Relaxed structures: NiTc on amorphous Al2O3

The learned potential PET-MAD made the oxide and the electrode by melting and quenching. DFT then relaxed the atoms toward forces of 0.1 eV/Å.

A periodic stack of oxide and electrode (Al58Ni48O87Tc48), relaxed in r2SCAN:
241
Lattice="10.5 0 0 0 10.5 0 0 0 27.9757" pbc="T T T"
O 8.498 2.453 0.074
O 8.701 5.777 0.215
O 0.453 6.738 0.173
Al 1.283 3.009 0.299
O 3.946 10.248 0.421
Al 7.995 10.177 0.434
O 6.104 6.759 0.45
O 8.495 8.359 0.516
O 3.004 2.583 0.62
Al 4.316 1.37 0.731
O 10.372 4.018 0.818
O 1.4 9.439 0.969
Al 4.747 5.826 1.093
O 0.592 1.494 1.301
O 3.105 6.325 1.403
Al 7.063 7.847 1.394
Al 10.078 5.632 1.468
O 6.514 9.446 1.52
Al 8.654 2.395 1.839
O 8.104 0.704 1.938
O 5.313 1.411 2.192
O 7.32 3.508 2.437
O 5.396 5.187 2.567
O 0.737 6.215 2.739
Al 1.589 9.57 2.678
Al 6.497 0.146 2.792
Al 2.4 6.548 2.96
O 7.038 7.119 3.003
Al 0.554 1.372 3.071
Al 7.259 5.224 3.082
O 9.013 5.54 3.063
Al 5.968 2.651 3.236
O 9.758 2.609 3.251
O 10.467 10.121 3.346
O 2.256 0.576 3.351
O 2.311 8.208 3.606
O 2.959 5.316 4.068
O 5.724 9.482 4.116
O 6.812 1.384 4.167
Al 4.78 5.09 4.229
Al 10.213 6.223 4.185
O 4.739 3.309 4.309
Al 6.249 7.796 4.407
O 6.738 4.916 4.766
O 0.929 2.04 4.937
Al 10.084 3.175 4.911
O 4.907 6.75 4.937
O 10.477 7.791 5.009
Al 10.139 9.584 4.987
Al 2.166 0.83 5.121
O 0.359 4.824 5.185
Al 1.969 8.305 5.426
Al 4.902 10.166 5.586
O 3.827 1.101 5.68
Al 2.139 5.027 5.653
O 1.258 9.904 5.717
Al 7.405 1.469 5.812
O 8.589 2.949 5.849
O 7.253 7.866 5.847
O 8.789 10.407 5.774
Al 4.447 2.768 5.998
O 3.699 8.913 5.964
O 2.39 6.737 6.232
Al 7.263 4.152 6.286
O 3.225 3.93 6.432
O 6.362 0.079 6.526
O 6.169 2.748 6.508
Al 4.105 7.264 6.46
Al 7.659 9.395 6.667
O 7.347 5.349 7.533
Al 7.005 7.048 7.559
O 5.259 7.163 7.695
O 7.852 8.52 8.14
Tc 3.464 2.22 9.171
Ni 5.939 2.556 9.222
Ni 4.957 8.066 9.415
Ni 8.486 3.472 9.48
Tc 4.417 10.448 9.547
Ni 10.38 1.901 9.707
Tc 6.327 5.04 9.779
Ni 2.006 0.125 9.908
Ni 0.09 4.648 10.025
Tc 7.452 9.457 9.975
Tc 0.478 7.091 10.106
Ni 10.287 9.743 10.139
Tc 2.573 8.133 10.46
Tc 1.767 3.021 10.702
Tc 4.442 3.849 10.851
Ni 8.436 5.507 10.878
Tc 6.074 0.915 11.007
Ni 4.335 6.424 11.027
Tc 6.682 7.337 11.29
Tc 8.736 0.752 11.366
Ni 3.616 1.393 11.445
Tc 7.166 3.139 11.399
Tc 2.159 5.348 11.392
Tc 8.982 8.072 11.508
Tc 4.823 9.079 11.653
Tc 0.757 0.96 11.867
Tc 9.567 3.341 11.864
Ni 0.784 8.501 12.069
Ni 10.424 5.91 12.2
Ni 6.24 5.181 12.352
Ni 7.109 9.634 12.397
Ni 2.67 9.894 12.393
Ni 2.954 7.476 12.93
Tc 2.694 3.088 13.142
Ni 4.048 5.227 13.137
Ni 7.032 1.286 13.324
Tc 5.228 3.039 13.259
Ni 8.232 5.754 13.355
Tc 9.42 9.981 13.402
Ni 4.49 0.719 13.505
Ni 5.436 7.29 13.455
Ni 7.668 7.945 13.817
Tc 10.052 2.042 13.929
Ni 7.79 3.422 13.904
Tc 1.742 5.398 13.947
Ni 1.825 0.937 14.113
Ni 10 4.455 14.139
Tc 10.084 7.427 14.085
Ni 1.261 9.198 14.166
Tc 3.861 9.016 14.613
Tc 6.112 9.816 14.659
Tc 6.259 5.1 15.008
Ni 4.019 3.993 15.269
Ni 4.166 6.429 15.291
Tc 8.213 1.168 15.446
Tc 1.462 3.256 15.365
Ni 1.941 7.359 15.364
Ni 3.498 1.579 15.543
Ni 0.081 0.173 15.621
Tc 5.951 2.189 15.641
Ni 8.531 9.245 15.617
Tc 8.458 6.624 15.808
Ni 0.259 5.672 15.997
Tc 6.188 7.786 16.064
Ni 2.184 9.886 16.161
Tc 8.398 4.217 16.301
Ni 9.997 2.317 16.522
Ni 2.531 5.294 16.622
Tc 0.059 8.264 16.636
Tc 3.685 8.062 17.125
Tc 4.333 0.124 17.248
Tc 6.826 10.326 17.214
Tc 1.609 1.433 17.529
Tc 3.391 3.146 17.53
Tc 6.104 3.849 17.482
Tc 9.516 0.05 17.798
Ni 7.934 2.053 17.834
Ni 8.176 8.305 17.799
Tc 0.461 4.152 17.911
Tc 4.638 5.791 17.905
Ni 7.094 6.117 17.935
Ni 9.601 6.244 18.03
Ni 1.511 6.96 17.997
Tc 5.758 8.24 18.485
Tc 2.053 9.416 18.524
Tc 5.699 1.597 18.742
Ni 8.342 4.244 18.779
Ni 2.492 5.051 19.02
Tc 10.278 8.608 19.09
Tc 9.938 2.461 19.163
Tc 3.303 0.854 19.364
Ni 7.728 10.184 19.486
Ni 1.876 2.783 19.604
Ni 4.442 3.795 19.561
Ni 3.592 7.806 19.623
Ni 0.681 0.49 19.742
Al 6.452 5.601 20.256
O 1.822 5.925 20.573
O 9.663 7.572 20.748
O 5.527 1.945 20.761
O 6.66 7.297 21.014
O 4.99 4.776 21.198
O 7.392 4.373 21.274
Al 3.381 5.603 21.35
Al 0.435 6.53 21.423
O 7.623 9.764 21.445
Al 9.126 3.867 21.474
Al 6.41 0.552 21.576
O 3.896 7.297 21.558
Al 8.198 8.087 21.578
Al 5.982 3.377 21.975
Al 5.33 8.167 22.002
O 10.171 5.159 22.217
O 5.042 9.995 22.239
O 6.905 1.833 22.752
O 1 7.446 22.799
O 2.769 5.029 22.954
O 4.091 2.354 23.056
Al 3.992 0.54 23.335
O 9.052 3.389 23.268
O 8.613 7.598 23.265
O 5.947 7.46 23.516
O 2.355 0.343 23.724
O 5.789 4.167 23.668
Al 2.85 3.453 23.843
Al 2.219 6.568 23.877
Al 8.09 2.181 24.036
Al 10.333 4.538 23.976
O 1.134 3.231 24.194
Al 5.51 5.829 24.193
Al 10.201 7.546 24.158
Al 5.267 2.56 24.584
O 2.615 8.214 24.604
O 10.495 9.267 24.633
O 0.635 6.021 24.701
Al 7.448 7.736 24.673
O 5.03 0.724 24.783
Al 1.698 9.701 24.787
O 9.395 1.252 24.864
O 3.911 6.171 24.862
O 7.548 9.534 25.024
O 6.908 2.338 25.311
Al 0.124 2.441 25.427
O 3.794 3.296 25.386
O 6.643 6.301 25.512
Al 9.185 10.093 25.506
O 9.047 7.485 25.743
Al 3.909 7.724 25.676
O 9.715 3.933 25.781
Al 6.046 10.198 25.818
O 5.188 8.742 26.066
O 1.757 10.047 26.542
O 0.862 1.947 26.892
Al 6.907 2.32 27.111
O 7.186 4.13 27.064
Al 6.367 5.6 27.072
O 6.903 0.442 27.201
Al 3.749 3.556 27.163
O 2.97 7.582 27.184
O 9.52 10.291 27.269
Al 8.954 4.101 27.399
O 2.123 4.497 27.386
Al 9.396 7.257 27.428
O 5.168 2.371 27.501
O 4.704 5.023 27.527
Al 0.635 0.351 27.807
Al 2.086 6.189 27.813
Al 2.743 9.256 27.77

A periodic stack of oxide and electrode (Al58Ni48O87Tc48), relaxed in r2SCAN:
241
Lattice="10.5 0 0 0 10.5 0 0 0 27.2769" pbc="T T T"
O 9.633 1.401 0.055
O 6.55 2.461 0.341
O 2.195 2.18 0.386
O 1.877 10.219 0.434
O 6.42 7.585 0.643
Al 1.802 8.367 0.664
O 3.739 8.355 0.852
Al 8.025 1.63 1.019
O 0.289 3.563 1.131
Al 6.555 4.092 1.062
Al 10.279 10.374 1.125
O 4.642 3.92 1.25
Al 1.297 5.024 1.289
O 1.907 6.758 1.512
O 0.236 8.68 1.664
Al 2.376 0.959 1.805
O 8.047 3.356 1.831
O 10.1 5.685 1.962
O 8.787 0.572 2.28
Al 9.563 4.024 2.251
O 6.539 5.482 2.371
Al 6.771 7.289 2.39
O 0.748 0.809 2.489
Al 4.124 8.642 2.545
Al 10.107 7.33 2.598
Al 3.791 3.792 2.804
O 2.292 4.71 2.824
O 3.366 10.168 2.898
O 3.341 2.102 3.022
O 5.829 8.727 2.997
O 8.397 7.601 3.052
Al 2.235 6.433 3.206
Al 9.881 1.23 3.539
O 3.723 7.223 3.629
O 9.799 3.04 3.727
O 0.797 7.112 3.902
Al 3.867 0.847 4.146
Al 6.529 4.957 4.109
O 4.706 4.396 4.206
O 5.651 0.742 4.533
O 8.368 5.449 4.589
Al 6.057 9.513 4.626
O 6.293 6.683 4.699
O 7.101 3.343 4.755
Al 8.107 7.223 4.855
Al 8.83 3.834 5.001
O 9.614 0.543 5.157
Al 4.621 7.07 5.236
O 7.546 8.976 5.276
O 4.699 8.815 5.545
O 3.138 0.559 5.723
Al 6.368 2.016 5.672
Al 0.703 7.008 5.702
O 9.598 7.804 5.757
Al 4.031 4.197 5.913
O 0.736 5.307 5.921
O 2.101 8.072 6.013
Al 9.091 9.512 5.961
O 4.886 2.677 6.334
O 2.532 3.322 6.273
O 9.527 3.235 6.413
O 4.276 5.845 6.433
Al 3.213 9.401 6.502
Al 0.808 3.756 6.741
O 7.491 1.444 6.848
Al 9.353 1.45 6.945
Al 3.38 1.855 7.052
O 0.586 1.917 7.464
O 9.322 10.16 7.542
Ni 2.385 7.51 7.898
Ni 1.805 1.076 8.629
Ni 6.607 1.568 8.7
Ni 1.961 5.158 8.792
Tc 4.322 6.174 8.888
Ni 0.125 3.192 8.972
Ni 1.111 9.298 8.963
Tc 3.815 9.455 9.04
Ni 6.6 4.374 9.082
Ni 9.005 5.204 9.136
Ni 0.163 7.067 9.105
Ni 4.169 1.381 9.412
Ni 6.4 9.574 9.392
Ni 4.225 3.772 9.496
Tc 9.096 9.379 9.531
Ni 8.457 2.701 9.736
Ni 7.12 6.858 9.829
Tc 2.347 7.439 10.208
Tc 2.001 2.981 10.332
Tc 10.35 0.749 10.365
Tc 4.997 7.87 10.441
Tc 0.419 5.132 10.648
Tc 2.429 0.055 10.714
Tc 7.577 0.738 10.884
Tc 6.003 2.667 10.855
Ni 3.015 5.181 10.935
Ni 9.183 6.97 10.955
Tc 5.626 5.292 11.099
Tc 8.008 4.536 11.249
Tc 0.418 8.726 11.308
Ni 5.106 0.015 11.39
Ni 10.091 2.935 11.511
Tc 7.551 8.864 11.56
Ni 3.733 2.076 11.728
Ni 3.001 8.703 12.251
Ni 3.966 6.596 12.511
Ni 7.263 6.631 12.466
Tc 1.379 1.1 12.613
Tc 9.364 10.329 12.616
Tc 1.607 3.934 12.662
Ni 4.271 4.234 12.836
Tc 1.461 6.699 12.784
Ni 5.386 8.435 12.774
Tc 8.072 2.229 12.904
Tc 9.814 5.226 12.97
Ni 5.486 2.168 13.314
Ni 9.563 7.826 13.297
Ni 6.701 0.116 13.491
Tc 3.69 0.22 13.466
Tc 6.742 4.373 13.519
Ni 10.3 2.396 13.869
Tc 1.06 9.302 13.975
Tc 2.945 2.56 14.232
Ni 7.377 8.446 14.184
Tc 5.474 6.306 14.391
Ni 3.091 7.615 14.541
Ni 2.877 5.259 14.613
Ni 8.849 4.01 14.809
Ni 8.227 6.302 14.774
Ni 5.142 9.067 14.948
Tc 9.23 0.281 15.02
Tc 0.576 6.835 15.122
Ni 4.902 3.734 15.204
Ni 0.798 4.114 15.152
Tc 7.133 2.218 15.293
Tc 1.338 1.094 15.47
Tc 4.907 1.061 15.538
Ni 2.941 9.694 15.633
Tc 8.891 8.28 16.175
Tc 7.009 10.132 16.228
Tc 6.971 4.759 16.303
Ni 6.434 7.482 16.342
Tc 9.749 2.347 16.378
Tc 4.405 5.847 16.623
Tc 0.534 9.336 16.554
Tc 2.742 3.102 16.732
Tc 9.639 5.16 16.834
Ni 2.54 7.737 16.952
Tc 1.832 5.423 17.08
Tc 4.724 9.081 17.359
Tc 3.221 0.751 17.473
Tc 5.164 2.812 17.529
Ni 9.116 0.029 17.576
Ni 7.687 1.986 17.697
Tc 0.11 7.15 17.852
Tc 0.919 1.247 18.032
Ni 7.963 6.486 17.96
Tc 5.854 0.521 18.295
Ni 7.38 8.761 18.264
Tc 0.378 3.74 18.398
Ni 8.214 4.02 18.401
Ni 6.021 4.997 18.492
Tc 4.588 7.129 18.603
Ni 1.972 9.202 18.605
Ni 3.604 4.617 18.707
Ni 2.181 6.643 19.155
Al 2.962 0.845 20.124
O 1.48 10.305 20.103
O 6.73 0.564 20.202
O 7.55 8.555 20.208
O 4.403 2.048 20.299
Al 8.7 2.631 20.436
O 10.186 3.656 20.418
O 9.407 0.972 20.645
O 4.419 4.676 20.577
Al 8.135 10.123 20.86
O 2.077 2.212 21.018
Al 5.402 0.968 21.236
Al 3.532 3.292 21.214
O 5.149 7.428 21.212
O 4.073 10.263 21.176
Al 0.226 10.431 21.276
Al 7.009 7.422 21.358
Al 0.947 3.423 21.55
O 9.624 9.138 21.644
O 6.942 5.623 21.702
Al 5.154 5.716 21.703
O 2.076 4.722 21.808
Al 4.058 8.683 21.934
O 8.118 2.93 22.247
O 2.512 8.356 22.618
O 7.757 10.458 22.606
O 5.797 1.783 22.688
Al 7.835 4.585 22.845
O 0.83 0.235 22.964
O 3.773 3.295 23.008
O 7.483 7.853 22.986
O 0.45 3.037 23.224
Al 2.972 4.836 23.293
Al 8.817 9.046 23.262
Al 7.459 1.505 23.432
O 4.508 5.748 23.381
O 5.056 9.058 23.379
Al 1.448 9.171 23.687
O 9.258 5.174 23.758
Al 0.216 1.487 24.049
Al 4.828 2.355 24.142
O 10.372 8.483 24.166
Al 0.233 4.418 24.288
O 6.936 4.593 24.404
Al 6.463 8.512 24.378
O 9.037 1.204 24.54
O 1.781 5.282 24.532
O 3.71 1.06 24.579
Al 4.091 9.87 24.599
O 7.968 9.283 24.934
O 6.383 1.657 24.953
Al 5.334 5.39 25.01
O 2.424 9.584 25.139
O 6.299 7 25.37
O 1.133 1.656 25.528
O 4.501 3.782 25.519
Al 8.464 4.87 25.491
O 9.996 3.886 25.821
O 5.239 9.307 25.831
Al 10.163 8.002 25.854
Al 8.661 0.096 25.983
O 4.061 6.496 26.044
Al 2.371 6.043 26.067
O 9.008 6.663 26.091
Al 2.568 0.745 26.22
O 1.274 7.415 26.428
Al 5.96 1.166 26.595
Al 7.399 6.788 26.734
O 9.843 9.488 26.748
Al 4.904 7.892 26.85
Al 0.42 2.611 26.937
O 7.272 5.04 26.943
O 4.241 1.333 26.984
Al 3.686 3.23 27.12
O 2.309 4.649 27.12
O 7.366 0.253 27.178

A periodic stack of oxide and electrode (Al58Ni48O87Tc48), relaxed in r2SCAN:
241
Lattice="10.5 0 0 0 10.5 0 0 0 27.8386" pbc="T T T"
O 8.033 8.176 0.05
O 0.308 0.476 0.253
O 5.728 10.343 0.287
O 7.961 1.674 0.425
O 5.413 7.201 0.368
Al 6.171 5.663 0.601
Al 6.325 8.669 0.585
Al 9.136 6.985 0.77
Al 9.488 1.217 1.121
Al 3.159 5.831 1.179
Al 1.791 1.18 1.273
O 4.689 4.784 1.286
Al 1.684 8.522 1.425
O 7.71 6.109 1.569
Al 6.804 0.653 1.701
O 0.179 7.459 1.693
O 2.827 2.49 1.982
O 5.725 1.958 2.121
O 2.97 7.432 2.137
Al 4.513 3.148 2.218
O 1.922 4.996 2.224
O 6.675 9.303 2.223
O 2.001 10.114 2.217
O 0.282 1.845 2.308
O 8.584 0.548 2.494
Al 0.791 6.177 2.903
O 9.762 5.38 3.24
Al 8.015 5.714 3.215
Al 2.154 3.364 3.391
Al 9.809 1.02 3.647
O 3.897 3.888 3.757
O 7.643 4.127 3.886
Al 6.718 8.743 3.881
Al 3.375 7.587 3.998
Al 2.05 10.475 3.974
O 7.821 7.22 4.12
O 1.481 7.1 4.24
O 5.237 7.772 4.207
O 2.4 1.635 4.441
O 0.305 10.253 4.445
Al 9.633 4.062 4.478
O 0.986 4.075 4.597
O 3.117 9.276 4.693
O 9.527 2.283 4.78
O 7.083 10.168 4.808
Al 4.154 4.58 5.336
O 3.654 6.293 5.321
O 5.147 1.895 5.535
Al 7.201 3.989 5.628
O 8.727 5.076 5.847
Al 8.382 6.856 5.806
Al 6.514 0.903 5.927
Al 3.475 1.828 5.891
O 5.782 5.045 5.86
Al 5.291 6.972 5.856
O 9.822 7.827 5.94
Al 1.006 7.117 5.954
Al 10.477 9.493 6.053
O 3.082 3.553 6.328
O 7.604 2.384 6.362
Al 1.392 4.088 6.376
Al 9.352 1.927 6.619
O 6.917 7.451 6.554
O 1.517 8.699 6.582
Al 3.19 9.326 6.577
O 0.219 2.967 6.943
O 1.128 5.711 6.905
O 9.832 0.26 7.015
O 3.054 0.519 6.987
O 4.618 8.328 6.957
O 6.45 10.413 7.368
Al 6.386 8.702 7.752
Ni 0.055 3.031 8.793
Ni 0.945 5.979 8.904
Ni 2.721 0.299 8.973
Tc 0.152 10.449 9.146
Ni 6.226 0.34 9.22
Ni 8.256 3.625 9.168
Ni 4.408 8.489 9.182
Ni 8.89 6.495 9.407
Ni 2.056 8.332 9.357
Ni 4.064 2.332 9.453
Tc 5.451 4.813 9.524
Ni 8.578 1.286 9.576
Ni 6.514 7.092 9.613
Tc 3.454 6.223 9.822
Ni 8.074 9.051 9.858
Ni 2.1 4.008 10.083
Tc 10.378 8.23 10.162
Tc 6.293 2.598 10.438
Tc 10.136 4.526 10.648
Tc 4.386 0.143 10.813
Tc 0.511 1.934 10.774
Tc 7.526 5.105 10.934
Ni 1.766 10.091 11.091
Tc 1.401 6.296 11.247
Tc 5.901 8.684 11.213
Ni 2.785 1.86 11.425
Tc 4.2 3.915 11.37
Tc 9.641 0.024 11.53
Tc 7.145 0.378 11.491
Tc 3.425 8.18 11.52
Tc 8.609 2.723 11.63
Ni 5.335 6.146 11.685
Ni 9.31 6.618 11.75
Ni 8.083 8.596 12.376
Tc 1.526 3.919 12.59
Tc 0.361 8.363 12.6
Tc 5.114 1.729 12.722
Tc 6.635 3.996 12.906
Ni 3.307 5.881 12.887
Ni 7.235 6.507 13.062
Ni 3.561 10.265 13.086
Ni 9.349 4.676 13.212
Tc 10.377 2.119 13.337
Ni 7.472 1.563 13.562
Tc 4.917 7.966 13.586
Ni 6.193 10.019 13.645
Tc 1.116 10.498 13.625
Ni 4.158 3.762 13.77
Ni 2.666 1.944 13.858
Tc 0.985 5.922 13.896
Ni 2.402 7.978 13.872
Tc 8.966 9.981 14.139
Tc 9.423 7.131 14.278
Tc 5.293 5.75 14.603
Ni 8.577 3.097 14.798
Ni 7.303 8.202 14.883
Ni 4.635 0.983 15.088
Ni 6.057 2.97 15.117
Ni 1.107 3.32 15.154
Tc 7.593 5.281 15.237
Tc 2.922 5.136 15.318
Ni 3.049 9.691 15.333
Tc 0.475 9.031 15.59
Tc 9.846 1.219 15.738
Ni 10.011 4.91 15.713
Tc 7.099 0.626 15.775
Ni 3.638 7.488 15.814
Tc 1.852 1.071 16.11
Tc 5.421 9.262 16.103
Tc 3.562 2.899 16.267
Tc 1.172 6.691 16.639
Tc 6.045 6.931 16.752
Tc 8.925 7.029 16.778
Tc 8.644 9.506 16.919
Ni 5.823 4.472 16.98
Tc 8.338 3.665 17.238
Ni 3.841 0.117 17.404
Tc 5.803 1.978 17.356
Ni 0.12 2.805 17.568
Ni 1.954 4.311 17.55
Tc 3.78 5.936 17.622
Tc 2.18 8.715 17.619
Tc 0.317 0.295 17.868
Tc 8.333 1.417 18.094
Ni 10.32 5.241 18.054
Ni 6.25 10.226 18.204
Ni 2.349 1.991 18.287
Ni 4.572 8.332 18.271
Ni 7.319 8.116 18.46
Tc 10.43 8.324 18.467
Ni 4.123 3.681 18.566
Tc 7.981 5.67 18.657
Ni 1.961 6.539 19.026
Ni 6.609 3.367 19.133
Tc 5.67 5.809 19.109
Ni 4.528 1.366 19.187
Al 7.737 9.669 20.24
O 10.122 8.522 20.514
O 9.036 0.409 20.557
O 8.727 5.812 20.648
Al 7.743 1.817 20.783
O 2.374 6.477 20.943
O 1.99 9.79 21.001
O 4.149 1.11 21.146
O 6.712 0.346 21.227
O 0.782 1.521 21.25
O 6.403 3.159 21.16
O 6.049 5.761 21.191
Al 0.119 10.176 21.178
Al 2.773 8.197 21.27
O 4.611 8.595 21.271
O 3.109 3.588 21.357
Al 7.565 4.618 21.441
Al 9.143 7.373 21.396
Al 2.416 0.96 21.518
Al 4.677 2.858 21.505
O 8.78 3.101 21.539
O 7.574 8.269 21.517
Al 5.977 7.446 21.625
Al 5.167 10.256 21.737
Al 2.295 5.004 21.939
Al 10.422 2.831 22.078
O 0.558 4.52 22.372
O 10.088 7.149 22.956
O 2.505 7.934 23.041
O 0.157 9.833 22.961
O 7.987 5.284 23.12
O 2.484 1 23.301
O 4.842 2.619 23.274
Al 9.814 5.455 23.356
O 5.569 7.204 23.387
O 3.27 5.283 23.51
O 4.953 10.25 23.458
O 10.404 2.197 23.733
Al 3.788 6.967 23.849
Al 0.857 8.278 23.861
Al 0.913 0.565 24.054
Al 4.035 1.246 24.188
Al 6.719 6.037 24.226
Al 4.301 3.968 24.316
O 5.585 4.942 24.873
O 10.043 4.874 25.001
Al 5.075 9.315 25.004
O 1.472 9.538 25.051
O 3.35 2.75 25.198
Al 10.261 2.97 25.349
O 1.239 6.939 25.273
O 3.913 7.912 25.366
O 7.9 6.577 25.469
O 4.268 0.241 25.692
O 6.602 8.993 25.663
O 0.79 1.323 25.764
O 9.606 9.186 25.985
O 8.664 3.198 26.104
Al 8.118 8.335 26.086
Al 8.572 5.075 26.289
Al 2.428 7.744 26.336
Al 2.173 2.334 26.383
Al 0.852 5.543 26.397
O 1.091 3.728 26.495
Al 0.55 9.987 26.562
O 5.634 2.355 26.859
Al 7.231 2.839 27.14
Al 4.704 0.971 27.229
O 7.155 4.639 27.389
O 9.81 5.874 27.375
O 2.371 6.188 27.415
O 1.749 8.854 27.539
O 2.904 1.337 27.643
